Relaxed surfaces of Sr3Ga2O6 (R-3c)

Miller indices refer to the conventional cell with roughly a = 11.4 Å, c = 27.9 Å. A slab's termination, or an adsorbate's site, needn't be the most stable one. Unless it was free, the lattice is the bulk crystal's, which may come from another functional.

A (0001) slab (24 Ga, 72 O and 36 Sr atoms), relaxed in r2SCAN with the first 70 atoms held:
132
Lattice="11.4526 0 0 -5.7263 9.9182 0 0 0 33.944" pbc="T T F"
Sr 5.726 3.306 12.176
Ga -0.084 3.55 12.389
Ga 2.694 8.071 12.389
Ga -2.61 8.216 12.389
O -0.285 1.763 12.693
O 4.342 8.79 12.693
O -4.057 9.284 12.693
O -1.765 4.152 12.915
O 3.013 6.314 12.915
O -1.248 9.371 12.915
Sr 2.863 1.653 13.29
Sr 8.589 1.653 13.29
Sr 5.726 6.612 13.29
O 1.248 3.853 13.665
O -3.013 6.91 13.665
O 1.765 9.073 13.665
O 6.011 1.543 13.888
O 4.057 3.941 13.888
O 7.111 4.434 13.888
Ga 2.61 5.008 14.191
Ga -2.694 5.154 14.191
Ga 0.084 9.674 14.191
Sr 0 0 14.404
O 2.114 0.827 15.499
O 9.679 1.418 15.499
O 5.385 7.674 15.499
Sr -0.17 3.306 15.635
Sr 5.726 3.306 15.635
Sr 2.948 8.118 15.635
Sr -2.778 8.413 15.635
O -1.773 5.194 15.771
O 2.114 5.785 15.771
O -0.341 8.857 15.771
Sr 0 6.612 16.865
Ga 8.759 1.458 17.079
Ga 2.61 1.604 17.079
Ga 5.81 6.856 17.079
O 7.111 2.178 17.382
O 4.057 2.671 17.382
O 6.011 5.069 17.382
O 1.248 2.759 17.605
O -3.961 7.458 17.605
O 2.713 9.62 17.605
Sr 5.726 0 17.98
Sr -2.863 4.959 17.98
Sr 2.863 4.959 17.98
O 3.013 0.298 18.355
O 9.688 2.461 18.355
O 4.478 7.16 18.355
O -0.285 4.849 18.577
O 1.669 7.247 18.577
O -1.384 7.74 18.577
Ga -0.084 3.062 18.881
Ga 3.116 8.314 18.881
Ga -3.032 8.46 18.881
Sr 5.726 3.306 19.094
O 6.067 1.061 20.188
O 3.612 4.133 20.188
O 7.5 4.724 20.188
Sr 8.504 1.506 20.324
Sr 2.778 1.801 20.324
Sr 0 6.612 20.324
Sr 5.897 6.612 20.324
O 0.341 2.245 20.46
O -3.953 8.501 20.46
O 3.612 9.091 20.46
Sr 0 0 21.555
Ga 5.642 0.244 21.768
Ga 8.42 4.764 21.768
Ga 3.116 4.91 21.768
O 7.127 1.71 7.928
O 3.644 2.891 7.928
O 6.408 5.317 7.928
Ga 6.001 0.37 8.025
Ga 3.047 4.536 8.025
Ga 8.132 5.012 8.025
O 1.297 4.806 8.085
O -2.213 6.392 8.085
O 0.916 8.639 8.085
Sr -0.033 2.803 8.811
Sr -3.282 8.546 8.811
Sr 3.316 8.488 8.811
O 4.46 0.341 9.009
O 8.927 3.692 9.009
O 3.792 5.885 9.009
Sr 0 6.612 9.034
O 9.746 0.906 9.339
O 1.638 1.025 9.339
O 5.795 7.987 9.339
Ga 3.3 1.808 9.393
Ga 8.237 1.953 9.393
Ga 5.642 6.157 9.393
O 0.181 4.345 10.768
O -2.054 7.589 10.768
O 1.873 7.903 10.768
Sr 0 0 10.949
O 7.381 1.794 11.02
O 3.59 2.629 11.02
Sr 2.554 4.929 11.022
Sr -2.735 5.242 11.022
O 6.208 5.495 11.02
Sr 0.181 9.665 11.022
O 1.461 5.541 22.047
O -1.658 5.882 22.047
O 0.197 8.413 22.047
O 3.855 0.606 22.21
O 9.001 3.035 22.21
O 4.323 6.277 22.21
Sr 0.149 3.402 22.714
Sr -2.854 8.088 22.714
Sr 2.705 8.346 22.714
O 6.798 1.014 23.101
O 3.205 3.524 23.101
O 7.175 5.381 23.101
O 9.736 0.553 23.403
O 1.337 1.21 23.403
O 6.106 8.155 23.403
Ga 3.107 1.691 23.595
Ga 8.435 1.845 23.595
Ga 5.637 6.382 23.595
Sr 0 6.612 23.696
Sr 5.726 3.306 24.296
O -0.045 4.516 24.81
O 1.838 7.622 24.81
O -1.793 7.699 24.81
Sr 0 0 24.888
O 4.191 1.535 25.029
O 8.028 2.862 25.029
Sr -2.381 5.048 25.046
Sr 2.545 5.332 25.046
O 4.96 5.522 25.029
Sr -0.164 9.456 25.046

A (0001) slab (36 Ga, 108 O and 54 Sr atoms), relaxed in r2SCAN with the first 70 atoms held:
198
Lattice="11.4526 0 0 -5.7263 9.9182 0 0 0 43.3225" pbc="T T F"
Sr 0 6.612 16.865
Ga 8.759 1.458 17.079
Ga 2.61 1.604 17.079
Ga 5.81 6.856 17.079
O 7.111 2.178 17.382
O 4.057 2.671 17.382
O 6.011 5.069 17.382
O 1.248 2.759 17.605
O -3.961 7.458 17.605
O 2.713 9.62 17.605
Sr 5.726 0 17.98
Sr -2.863 4.959 17.98
Sr 2.863 4.959 17.98
O 3.013 0.298 18.355
O 9.688 2.461 18.355
O 4.478 7.16 18.355
O -0.285 4.849 18.577
O 1.669 7.247 18.577
O -1.384 7.74 18.577
Ga -0.084 3.062 18.881
Ga 3.116 8.314 18.881
Ga -3.032 8.46 18.881
Sr 5.726 3.306 19.094
O 6.067 1.061 20.188
O 3.612 4.133 20.188
O 7.5 4.724 20.188
Sr 8.504 1.506 20.324
Sr 2.778 1.801 20.324
Sr 0 6.612 20.324
Sr 5.897 6.612 20.324
O 0.341 2.245 20.46
O -3.953 8.501 20.46
O 3.612 9.091 20.46
Sr 0 0 21.555
Ga 5.642 0.244 21.768
Ga 8.42 4.764 21.768
Ga 3.116 4.91 21.768
O -1.384 5.484 22.072
O 1.669 5.977 22.072
O -0.285 8.375 22.072
O 3.961 0.846 22.294
O 8.74 3.008 22.294
O 4.478 6.065 22.294
Sr 0 3.306 22.669
Sr -2.863 8.265 22.669
Sr 2.863 8.265 22.669
O 6.975 0.547 23.044
O 2.713 3.604 23.044
O 7.491 5.767 23.044
O 9.783 0.635 23.266
O 1.384 1.128 23.266
O 6.011 8.155 23.266
Ga 8.336 1.702 23.57
Ga 3.032 1.848 23.57
Ga 5.81 6.368 23.57
Sr 0 6.612 23.783
O -0.341 4.367 24.877
O 2.114 7.439 24.877
O -1.773 8.03 24.877
Sr 0 0 25.013
Sr 5.556 0 25.013
Sr -2.778 4.812 25.013
Sr 2.948 5.107 25.013
O 3.953 1.888 25.15
O 7.841 2.479 25.15
O 5.385 5.551 25.15
Sr 5.726 3.306 26.244
Ga 0.084 3.55 26.457
Ga -2.694 8.071 26.457
Ga 2.61 8.216 26.457
O 7.146 1.736 7.917
O 3.657 2.861 7.917
O 6.376 5.321 7.917
Ga 5.991 0.446 8.183
Ga 3.117 4.507 8.183
Ga 8.071 4.965 8.183
O 1.361 4.78 8.331
O -2.268 6.35 8.331
O 0.907 8.707 8.331
Sr -0.073 2.82 8.928
Sr 3.321 8.445 8.928
Sr -3.248 8.572 8.928
O 4.447 0.391 9.137
O 8.891 3.656 9.137
O 3.841 5.872 9.137
Sr 0 6.612 9.078
O 9.726 0.89 9.445
O 1.634 1.05 9.445
Ga 3.288 1.861 9.438
Ga 8.197 1.917 9.438
Ga 5.694 6.14 9.438
O 5.819 7.978 9.445
O -0.063 4.437 10.846
O 1.915 7.645 10.846
O -1.852 7.754 10.846
Sr 0 0 10.995
O 7.252 1.638 10.995
O 3.519 2.819 10.995
O 6.408 5.461 10.995
Sr 2.37 5.062 11.145
Sr -2.528 5.335 11.145
Sr 0.158 9.44 11.145
Sr 5.726 3.306 12.125
Ga -0.174 3.564 12.454
Ga 2.726 7.986 12.454
Ga -2.553 8.286 12.454
O 0.019 1.776 12.738
O -4.198 9.014 12.738
O 4.179 9.047 12.738
O -1.887 3.885 13.105
O 3.305 6.341 13.105
O -1.418 9.61 13.105
Sr 8.602 1.435 13.17
Sr 2.668 1.751 13.17
Sr 5.909 6.732 13.17
O 1.185 4.153 13.567
O -2.722 6.815 13.567
O 1.537 8.868 13.567
O 6.266 1.561 13.973
O 3.945 3.711 13.973
O 6.968 4.647 13.973
Ga 2.704 4.99 14.277
Ga -2.757 5.081 14.277
Ga 0.053 9.766 14.277
Sr 0 0 14.504
O 2.096 0.854 15.482
O 9.665 1.389 15.482
O 5.417 7.676 15.482
Sr -0.186 3.302 15.616
Sr 5.726 3.306 15.64
Sr 2.96 8.106 15.616
Sr -2.774 8.429 15.616
O -1.781 5.162 15.809
O 2.146 5.795 15.809
O -0.366 8.879 15.809
O 0.382 1.779 26.748
O -4.376 8.698 26.748
O 3.994 9.359 26.748
O 1.741 4.201 26.964
O -2.959 6.31 26.964
O 1.218 9.326 26.964
Sr 8.469 1.641 27.417
Sr 2.913 1.763 27.417
Sr 5.797 6.514 27.417
O -1.289 3.822 27.727
O 3.061 6.891 27.727
O -1.772 9.124 27.727
O 5.566 1.529 27.979
O 7.346 4.056 27.979
O 4.267 4.334 27.979
Ga -2.59 5.049 28.279
Ga 2.648 5.151 28.279
Ga -0.059 9.636 28.279
Sr 0 0 28.37
O 9.475 0.861 29.574
O 1.734 1.282 29.574
O 5.97 7.775 29.574
Sr 0.087 3.172 29.668
Sr 5.726 3.306 29.689
Sr -3.023 8.257 29.668
Sr 2.936 8.407 29.668
O 1.667 5.124 29.828
O -2.123 5.913 29.828
O 0.455 8.8 29.828
Sr 0 6.612 30.867
Ga 2.566 1.435 31.202
Ga 8.927 1.504 31.202
Ga 5.686 6.979 31.202
O 7.217 2.103 31.365
O 3.938 2.616 31.365
O 6.023 5.199 31.365
O -1.428 2.971 31.617
O 3.867 7.196 31.617
O -2.439 9.669 31.617
Sr 5.892 0.038 32.089
Sr 2.813 4.797 32.089
Sr 8.474 5.084 32.089
O 9.029 0.176 32.537
O 1.364 2.011 32.537
O 6.785 7.732 32.537
O 0.357 4.839 32.809
O -1.714 7.19 32.809
O 1.357 7.807 32.809
Sr 5.726 3.306 32.919
Ga -0.135 3.076 33.014
Ga 3.13 8.264 33.014
Ga -2.995 8.497 33.014
Sr 0 0 33.823
O 5.721 1.253 34.141
O 3.951 4.338 34.141
O 7.507 4.328 34.141
Sr 0 6.612 34.273
Sr 3.397 1.782 34.435
Sr 8.211 2.051 34.435
Sr 5.571 6.086 34.435
O -0.819 2.243 34.462
O 4.193 8.088 34.462
O -3.374 9.506 34.462

A (11-26) slab (36 Ga, 108 O and 54 Sr atoms), relaxed in r2SCAN with the first 73 atoms held:
198
Lattice="16.2123 0 0 -8.0903 18.1117 0 0 0 26.338" pbc="T T F"
Sr 4.029 5.421 11.328
Sr 12.135 5.421 11.328
Sr -0.144 5.529 11.274
Sr -4.069 14.315 11.274
Sr 8.203 5.313 11.382
Sr 4.037 14.638 11.382
O 5.55 0.548 11.61
O -0.428 7.957 11.697
O 4.464 8 11.743
O -0.042 17.486 11.829
O -3.642 8.541 11.923
O 7.678 8.603 11.913
O -2.607 12.413 11.908
O 14.059 0.728 11.971
Ga -1.845 17.013 11.972
O 5.98 11.981 12.124
Ga 6.379 17.066 12.078
Sr 2.036 8.151 12.19
Sr 10.143 8.151 12.19
O 2.451 12.884 12.156
Ga -6.293 16.891 12.338
Ga 1.695 16.997 12.284
O 9.88 12.255 12.409
Ga 6.098 7.942 12.552
Ga -2.008 8.101 12.605
O 13.656 3.715 12.667
O 8.117 17.183 12.736
O 5.952 3.354 12.848
O 10.184 5.712 12.821
O 6.284 6.101 12.757
O -5.655 15.252 12.947
Sr 7.962 10.798 13.034
O 5.499 15.777 13.031
Sr -0.032 1.796 13.142
Sr 4.021 1.796 13.142
Sr 8.074 1.796 13.142
Sr 12.127 1.796 13.142
Sr -4.077 10.852 13.142
Sr 4.029 10.852 13.142
Sr 0.096 10.906 13.25
O 2.56 5.927 13.253
O -2.499 6.452 13.337
O 10.196 0.239 13.436
O -0.058 4.521 13.548
O 1.774 15.603 13.527
O -2.126 15.993 13.463
O -5.598 17.989 13.617
Ga 10.067 13.603 13.679
Ga 1.961 13.762 13.732
Ga -1.861 4.813 13.946
O -1.822 9.449 13.875
Ga 6.364 4.707 14
O 5.607 8.82 14.128
Sr -2.084 13.553 14.094
Sr 6.022 13.553 14.094
Ga 1.679 4.638 14.206
O 2.078 9.723 14.16
O 2.09 2.864 14.313
Ga 9.904 4.691 14.312
O 10.666 9.291 14.376
O 0.38 13.101 14.371
O -4.512 13.163 14.361
O 8.101 4.218 14.455
O 3.594 13.704 14.541
O 8.486 13.748 14.587
O 10.599 3.044 14.674
Sr 4.021 7.066 14.902
Sr -0.144 16.391 14.902
Sr 12.127 7.389 15.01
Sr 8.203 16.176 15.01
Sr -4.077 16.283 14.956
Sr 4.029 16.283 14.956
O 5.55 11.411 15.238
O 0.054 5.962 7.639
Sr 4.046 3.045 8.027
Sr -3.55 12.726 8.068
Sr 4.376 12.916 8.073
O -3.791 15.13 8.225
O 7.693 15.773 8.201
O 4.287 15.374 8.268
O -1.998 8.027 8.394
O 5.793 7.956 8.408
O -0.514 16.15 8.39
Ga -1.528 6.346 8.456
O 5.579 1.443 8.6
O 9.817 4.145 8.598
Ga 1.513 6.112 8.636
O 14.091 1.083 8.708
Ga 6.379 6.352 8.746
O 2.197 1.609 8.755
Sr -6.324 15.138 8.774
Sr 1.672 15.279 8.846
Ga 9.823 5.846 8.881
Ga -2.063 15.385 8.913
Ga 6.066 15.431 8.919
Sr 16.016 0.04 9.139
O 9.963 1.049 9.082
O 8.159 6.623 9.129
O 5.474 10.942 9.202
O 2.355 12.953 9.243
Sr 7.752 0.26 9.279
O 2.385 4.698 9.257
O 5.614 4.885 9.329
O -2.38 10.844 9.281
O -1.72 13.578 9.276
Sr 4.087 18.035 9.316
Sr 3.999 9.088 9.547
Sr 7.712 9.271 9.5
O 1.821 7.605 9.571
Sr -3.923 8.975 9.569
Sr -0.291 9.292 9.569
O -5.404 12.989 9.593
Sr -4.105 18.104 9.725
O -2.031 5.286 9.781
O 10.849 6.941 9.804
O 5.813 13.741 9.76
Ga 10.031 2.688 9.871
Ga 1.913 2.863 10.064
O 8.089 11.582 10.137
Sr 14.023 2.742 10.303
Ga 6.354 12.104 10.34
O 5.944 16.575 10.347
Ga -1.641 12.126 10.384
Sr 6.058 2.718 10.548
O 10.279 9.998 10.548
O -6.03 16.751 10.516
Ga 9.857 11.779 10.573
O -2.613 16.107 10.55
Ga 1.841 11.949 10.663
O 11.563 3.019 10.809
O 0.028 11.477 10.844
O 2.538 16.39 10.784
O 3.564 2.929 10.897
O 8.466 2.944 10.921
O 0.319 3.004 10.864
O 2.472 10.266 11.045
O 7.656 0.63 15.356
O 12.521 0.594 15.402
O -0.417 0.954 15.433
O 5.385 5.23 15.438
O 4.566 0.698 15.508
Ga 6.257 9.712 15.64
O 8.087 10.148 15.581
Sr 10.06 0.916 15.739
O -2.064 11.629 15.743
O -2.093 4.848 15.779
O 10.526 5.617 15.754
Ga -1.735 9.798 15.754
Ga 1.827 9.628 15.919
Sr 2.111 0.785 15.97
O 1.627 5.118 15.996
Ga 9.922 9.677 15.956
Ga 14.175 0.683 16.193
Ga 6.131 0.987 16.424
O 0.011 9.863 16.444
O -2.732 14.781 16.448
O -6.145 16.446 16.493
O 6.073 16.816 16.542
O 2.413 8.036 16.633
O -2.616 8.468 16.559
Sr 12.116 3.723 16.667
Sr 8.375 12.473 16.725
Sr -0.069 3.239 16.778
Sr 3.774 3.518 16.831
Sr 0.304 12.446 16.753
Sr 4.02 12.556 16.79
Sr -4.16 12.655 16.782
O 6.175 13.915 16.899
Sr 8.418 3.569 17.018
O 10.135 8.189 17.037
O 6.131 8.532 17.048
O 10.293 11.108 16.956
O 2.308 10.91 17.14
O 2.532 16.87 17.076
O 6.244 2.658 17.179
O -0.078 15.193 17.17
Ga 1.98 6.283 17.359
Ga 10.291 6.356 17.449
Ga -1.766 15.921 17.398
O 1.882 2.414 17.537
O 13.848 1.854 17.578
Sr 5.912 6.103 17.56
Sr -1.951 6.501 17.607
Ga 1.703 15.402 17.582
Ga 6.61 15.481 17.604
O 10.427 2.234 17.7
O -1.864 17.619 17.696
O 3.648 5.795 17.91
O -6.046 13.752 17.908
O 2.238 13.776 17.884
Ga -6.59 15.402 17.857
O 11.929 5.861 18.048
O 8.5 6.076 18.008
Sr 8.193 8.487 18.185
Sr 11.94 0.657 18.315
O 0.472 6.76 18.322
Sr 1.115 8.957 18.503
O 8.012 15.72 18.663

A (12-32) slab (36 Ga, 108 O and 54 Sr atoms), relaxed in r2SCAN with the first 69 atoms held:
198
Lattice="16.2123 0 0 8.0585 18.14 0 0 0 25.9594" pbc="T T F"
O 18.721 6.975 11.015
O 8.048 11.386 10.964
O 14.074 5.148 11.322
Sr 12.112 18.086 11.414
Sr 7.962 8.962 11.522
O 18.705 13.173 11.469
Sr 4.029 9.07 11.576
Sr 12.135 9.07 11.576
Sr 16.309 9.178 11.63
Sr 12.159 0.054 11.738
O 5.566 4.967 11.683
O 10.196 12.992 11.83
O 5.55 11.165 12.137
O 16.223 6.755 12.188
O 14.059 11.526 12.318
O 7.663 14.88 12.301
O 12.555 14.926 12.345
Ga 14.188 15.735 12.288
O 2.467 1.618 12.354
Ga 22.294 15.788 12.447
O 8.064 5.847 12.49
Sr 10.127 15.373 12.497
Sr 18.233 15.373 12.497
Ga 9.801 6.504 12.608
O 9.896 2.198 12.705
Ga 14.486 6.298 12.677
Ga 18.026 6.611 12.661
O 5.98 8.05 12.704
Ga 6.261 6.245 12.783
O 13.621 1.702 12.879
O 15.769 15.095 12.948
O 20.661 15.106 12.886
O 9.88 8.336 12.978
O 5.996 2.134 13.095
O 13.605 7.834 13.136
O 13.697 17.31 13.168
Sr 16.325 3.68 13.28
Sr 4.045 3.626 13.387
Sr 12.151 3.626 13.387
Sr 8.074 12.696 13.387
Sr 12.127 12.696 13.387
Sr 16.181 12.696 13.387
Sr 20.234 12.696 13.387
Sr 7.978 3.572 13.495
O 18.664 8.082 13.607
O 18.756 17.558 13.639
O 18.306 5.118 13.68
O 16.592 10.296 13.826
O 22.481 17.056 13.797
O 10.682 5.55 13.896
O 11.7 10.286 13.889
Ga 1.83 1.007 13.992
Ga 6.277 0.641 14.113
Ga 9.817 0.953 14.098
O 14.406 5.054 14.07
O 10.168 17.341 14.07
Ga 14.501 0.747 14.167
O 16.239 1.405 14.284
Ga 10.067 9.604 14.328
Sr 6.022 10.019 14.278
Sr 14.128 10.019 14.278
O 5.623 5.634 14.421
O 19.806 10.466 14.429
Ga 18.173 9.657 14.487
O 8.486 10.512 14.473
O 18.302 13.866 14.457
O 8.08 0.497 14.586
O 10.599 14.227 14.637
O 5.952 12.4 14.945
Sr 8.339 3.081 7.933
O 13.981 15.729 7.976
Sr 4.221 2.166 8.095
Sr 16.075 2.658 8.249
O 20.849 17.193 8.229
O 9.694 5.109 8.251
Sr 12.488 1.494 8.378
O 6.106 3.57 8.439
Sr 20.266 11.334 8.368
O 13.955 3.573 8.49
O 18.026 5.391 8.462
Sr 11.966 11.38 8.478
O 7.924 0.005 8.576
O 4.507 7.567 8.577
O 18.614 12.906 8.635
Sr 10.118 7.533 8.681
O 12.619 7.582 8.719
Sr 18.273 7.77 8.71
Ga 6.044 8.306 8.949
O 7.895 16.532 8.865
Ga 14.346 17.223 8.918
O 10.181 12.932 9.008
Ga 14.146 8.384 9.062
O 1.713 1.089 9.171
Sr 15.766 14.399 9.237
Ga 22.381 17.277 9.181
O 14.676 0.941 9.313
O 7.691 7.774 9.287
O 15.846 7.977 9.257
O 5.201 0.501 9.356
O 13.618 12.838 9.396
Ga 9.285 17.509 9.436
Sr 12.17 5.098 9.511
O 5.751 12.926 9.45
Ga 17.381 17.537 9.483
O 5.729 9.98 9.559
Sr 3.96 5.321 9.738
Sr 20.031 14.725 9.665
Sr 12.255 14.784 9.69
O 13.801 10.009 9.817
O 10.478 0.711 9.926
Sr 7.998 14.217 9.854
Sr 16.202 5.606 9.976
O 10.582 10.182 10.008
O 18.647 10.257 10.01
O 17.81 15.906 9.984
Sr 8.061 5.421 10.07
O 3.644 2.947 10.239
Ga 18.043 12.05 10.201
O 8.504 3.033 10.315
O 10.487 16.526 10.301
Ga 6.259 11.546 10.544
Ga 9.829 11.821 10.488
O 16.21 12.035 10.497
O 14.425 16.159 10.502
O 11.793 2.896 10.581
Ga 14.408 11.683 10.561
Ga 2.004 2.317 10.707
Sr 6.145 2.559 10.69
O 16.66 3.255 10.685
O 10.298 6.585 10.815
O 21.794 16.469 10.758
Ga 10.071 2.326 10.884
Sr 14.248 2.778 10.861
O 2.662 2.248 14.99
O 13.65 12.282 15.195
Sr 12.097 16.246 15.163
Sr 20.319 16.266 15.154
O 10.384 2.095 15.342
Sr 16.013 16.101 15.251
Sr 3.929 7.038 15.41
Sr 12.198 7.019 15.355
Sr 8.137 16.191 15.386
O 5.639 0.222 15.837
O 7.61 3.74 15.799
O 8.195 13.715 15.806
O 12.593 4.043 15.927
Ga 14.304 4.668 15.909
O 16.145 13.349 15.947
O 13.993 0.517 15.973
O 15.889 3.863 16.024
Ga 6.154 4.796 16.069
O 10.477 9.196 16.119
Ga 17.95 13.742 16.23
Ga 10.001 13.853 16.317
O 4.478 4.211 16.37
O 5.397 8.849 16.424
O 17.952 9.56 16.367
Ga 6.41 13.498 16.382
O 13.988 15.221 16.387
Sr 10.002 4.465 16.534
O 13.648 9.098 16.466
Ga 14.355 13.41 16.486
O 22.125 15.273 16.46
O 18.181 15.582 16.532
Sr 1.982 4.382 16.563
O 14.165 6.294 16.825
Sr 8.329 1.682 16.939
Sr 16.283 1.698 16.867
Sr 20.42 11.164 16.882
O 10.27 15.591 16.91
Sr 3.943 1.849 17.017
Sr 12.337 11.113 17.016
Sr 8.329 11.202 16.969
Sr 11.982 1.906 17.091
O 6.831 6.15 17.154
O 18.558 6.704 17.177
Ga 6.658 7.881 17.196
Ga 9.67 8.015 17.214
O 10.37 12.375 17.245
O 10.656 6.612 17.296
Ga 14.635 7.907 17.298
Ga 17.564 8.093 17.326
O 18.512 12.487 17.379
Sr 16.389 11.322 17.574
O 6.242 12.241 17.682
Ga 18.118 16.959 17.71
O 8.341 17.467 17.705
O 8.131 8.766 17.776
O 16.408 17.437 17.775
O 19.762 17.586 17.828
O 1.923 2.49 17.879
Sr 13.976 16.981 17.929
Ga 10.081 17.088 17.901
Sr 22.127 17.056 17.925
O 10.03 2.714 18.031
O 14.261 12.325 17.952
O 11.705 17.708 18.146
O 16.056 8.535 18.21
